Relaxed structures: Sc2CuAgSn2S6

A uniaxial stress strained Sc2CuAgSn2S6 along [100]. Positive strain is tensile. Indices refer to the conventional cell of the ordered crystal (Cm). The atoms and the rest of the lattice relaxed, so that the only stress is the imposed one.

Sc2CuAgSn2S6 (Cm), relaxed in r2SCAN:
{"group": "Cm", "cell": {"a": 13.518, "b": 3.79, "c": 10.153, "beta": 91.43}, "sites": [["Ag", "2a", 0.145, 0, 0.0049], ["Cu", "2a", 0.4365, 0.5, 0.4989], ["S", "2a", 0.0422, 0.5, 0.5025], ["S", "2a", 0.0994, 0, 0.7763], ["S", "2a", 0.1306, 0, 0.2375], ["S", "2a", 0.3422, 0.5, 0.6815], ["S", "2a", 0.374, 0.5, 0.2849], ["S", "2a", 0.4413, 0, 0.9943], ["Sc", "2a", 0.0061, 0.5, 0.2485], ["Sc", "2a", 0.4723, 0, 0.7332], ["Sn", "2a", 0.1983, 0, 0.5559], ["Sn", "2a", 0.3121, 0.5, 0.0457]]}

Sc2CuAgSn2S6 (Cm), -1% uniaxial strain along [100], relaxed in r2SCAN:
{"group": "Cm", "cell": {"a": 13.381, "b": 3.799, "c": 10.162, "beta": 91.16}, "sites": [["Ag", "2a", 0.1434, 0, 0.0041], ["Cu", "2a", 0.4369, 0.5, 0.499], ["S", "2a", 0.0427, 0.5, 0.5023], ["S", "2a", 0.1003, 0, 0.7752], ["S", "2a", 0.1312, 0, 0.2371], ["S", "2a", 0.3416, 0.5, 0.6824], ["S", "2a", 0.3727, 0.5, 0.2859], ["S", "2a", 0.4416, 0, 0.9948], ["Sc", "2a", 0.0057, 0.5, 0.249], ["Sc", "2a", 0.4726, 0, 0.7334], ["Sn", "2a", 0.2003, 0, 0.5544], ["Sn", "2a", 0.311, 0.5, 0.0466]]}

Sc2CuAgSn2S6 (Cm), -1% uniaxial strain along [100], relaxed in PBEsol:
{"group": "Cm", "cell": {"a": 12.964, "b": 3.767, "c": 9.968, "beta": 91.21}, "sites": [["Ag", "2a", 0.1263, 0, 0.0004], ["Cu", "2a", 0.4478, 0.5, 0.4987], ["S", "2a", 0.0516, 0.5, 0.5012], ["S", "2a", 0.105, 0, 0.2329], ["S", "2a", 0.1321, 0, 0.7646], ["S", "2a", 0.3408, 0.5, 0.3147], ["S", "2a", 0.3641, 0.5, 0.7003], ["S", "2a", 0.44, 0, 0.0012], ["Sc", "2a", 0.0003, 0.5, 0.7492], ["Sc", "2a", 0.4756, 0, 0.2653], ["Sn", "2a", 0.2171, 0, 0.4613], ["Sn", "2a", 0.2994, 0.5, 0.9461]]}

Sc2CuAgSn2S6 (Cm), +1% uniaxial strain along [100], relaxed in r2SCAN:
{"group": "Cm", "cell": {"a": 13.654, "b": 3.78, "c": 10.144, "beta": 91.72}, "sites": [["Ag", "2a", 0.1466, 0, 0.0058], ["Cu", "2a", 0.436, 0.5, 0.4987], ["S", "2a", 0.0416, 0.5, 0.5028], ["S", "2a", 0.0986, 0, 0.7775], ["S", "2a", 0.1302, 0, 0.2381], ["S", "2a", 0.343, 0.5, 0.6807], ["S", "2a", 0.3755, 0.5, 0.2838], ["S", "2a", 0.441, 0, 0.9937], ["Sc", "2a", 0.0065, 0.5, 0.248], ["Sc", "2a", 0.4718, 0, 0.7329], ["Sn", "2a", 0.1961, 0, 0.5575], ["Sn", "2a", 0.3132, 0.5, 0.0447]]}

Sc2CuAgSn2S6 (Cm), +1% uniaxial strain along [100], relaxed in PBEsol:
{"group": "Cm", "cell": {"a": 13.226, "b": 3.748, "c": 9.948, "beta": 90.35}, "sites": [["Ag", "2a", 0.1354, 0, 0.9981], ["Cu", "2a", 0.4453, 0.5, 0.4994], ["S", "2a", 0.0487, 0.5, 0.4999], ["S", "2a", 0.1029, 0, 0.2294], ["S", "2a", 0.1295, 0, 0.7622], ["S", "2a", 0.3413, 0.5, 0.3164], ["S", "2a", 0.3655, 0.5, 0.7041], ["S", "2a", 0.4407, 0, 0.0033], ["Sc", "2a", 0.0004, 0.5, 0.7499], ["Sc", "2a", 0.4746, 0, 0.266], ["Sn", "2a", 0.2115, 0, 0.4565], ["Sn", "2a", 0.3044, 0.5, 0.9506]]}

Sc2CuAgSn2S6 (Cm), +2% uniaxial strain along [100], relaxed in r2SCAN:
{"group": "Cm", "cell": {"a": 13.79, "b": 3.772, "c": 10.136, "beta": 91.99}, "sites": [["Ag", "2a", 0.1482, 0, 0.0066], ["Cu", "2a", 0.4355, 0.5, 0.4985], ["S", "2a", 0.0412, 0.5, 0.503], ["S", "2a", 0.0976, 0, 0.7787], ["S", "2a", 0.1297, 0, 0.2385], ["S", "2a", 0.3438, 0.5, 0.68], ["S", "2a", 0.3769, 0.5, 0.2829], ["S", "2a", 0.4407, 0, 0.9932], ["Sc", "2a", 0.0069, 0.5, 0.2475], ["Sc", "2a", 0.4714, 0, 0.7328], ["Sn", "2a", 0.1938, 0, 0.5589], ["Sn", "2a", 0.3143, 0.5, 0.0437]]}

Sc2CuAgSn2S6 (Cm), +2% uniaxial strain along [100], relaxed in PBEsol:
{"group": "Cm", "cell": {"a": 13.357, "b": 3.739, "c": 9.942, "beta": 90.12}, "sites": [["Ag", "2a", 0.1384, 0, 0.0033], ["Cu", "2a", 0.4441, 0.5, 0.5003], ["S", "2a", 0.0474, 0.5, 0.5007], ["S", "2a", 0.1018, 0, 0.7724], ["S", "2a", 0.1289, 0, 0.2388], ["S", "2a", 0.3416, 0.5, 0.6826], ["S", "2a", 0.367, 0.5, 0.2937], ["S", "2a", 0.4408, 0, 0.9956], ["Sc", "2a", 0.0009, 0.5, 0.2495], ["Sc", "2a", 0.4741, 0, 0.7336], ["Sn", "2a", 0.2087, 0, 0.5462], ["Sn", "2a", 0.3062, 0.5, 0.0475]]}

Sc2CuAgSn2S6 (Cm), +2% uniaxial strain along [100], other dimensions held, relaxed in r2SCAN:
{"group": "Cm", "cell": {"a": 13.787, "b": 3.79, "c": 10.152, "beta": 91.39}, "sites": [["Ag", "2a", 0.1483, 0, 0.0046], ["Cu", "2a", 0.4365, 0.5, 0.4989], ["S", "2a", 0.0417, 0.5, 0.5026], ["S", "2a", 0.0967, 0, 0.7781], ["S", "2a", 0.1294, 0, 0.2366], ["S", "2a", 0.3438, 0.5, 0.6806], ["S", "2a", 0.3773, 0.5, 0.2843], ["S", "2a", 0.4405, 0, 0.9939], ["Sc", "2a", 0.007, 0.5, 0.2472], ["Sc", "2a", 0.4707, 0, 0.7327], ["Sn", "2a", 0.1938, 0, 0.5588], ["Sn", "2a", 0.3144, 0.5, 0.0461]]}

Sc2CuAgSn2S6 (Cm), +2% uniaxial strain along [100], other dimensions held, relaxed in PBEsol:
{"group": "Cm", "cell": {"a": 13.356, "b": 3.758, "c": 9.956, "beta": 90.79}, "sites": [["Ag", "2a", 0.1375, 0, 0.9991], ["Cu", "2a", 0.4457, 0.5, 0.4993], ["S", "2a", 0.0482, 0.5, 0.5003], ["S", "2a", 0.1003, 0, 0.2286], ["S", "2a", 0.1293, 0, 0.7635], ["S", "2a", 0.3412, 0.5, 0.317], ["S", "2a", 0.3679, 0.5, 0.7041], ["S", "2a", 0.4402, 0, 0.0035], ["Sc", "2a", 0.0014, 0.5, 0.7511], ["Sc", "2a", 0.473, 0, 0.2668], ["Sn", "2a", 0.2095, 0, 0.4536], ["Sn", "2a", 0.3057, 0.5, 0.9488]]}
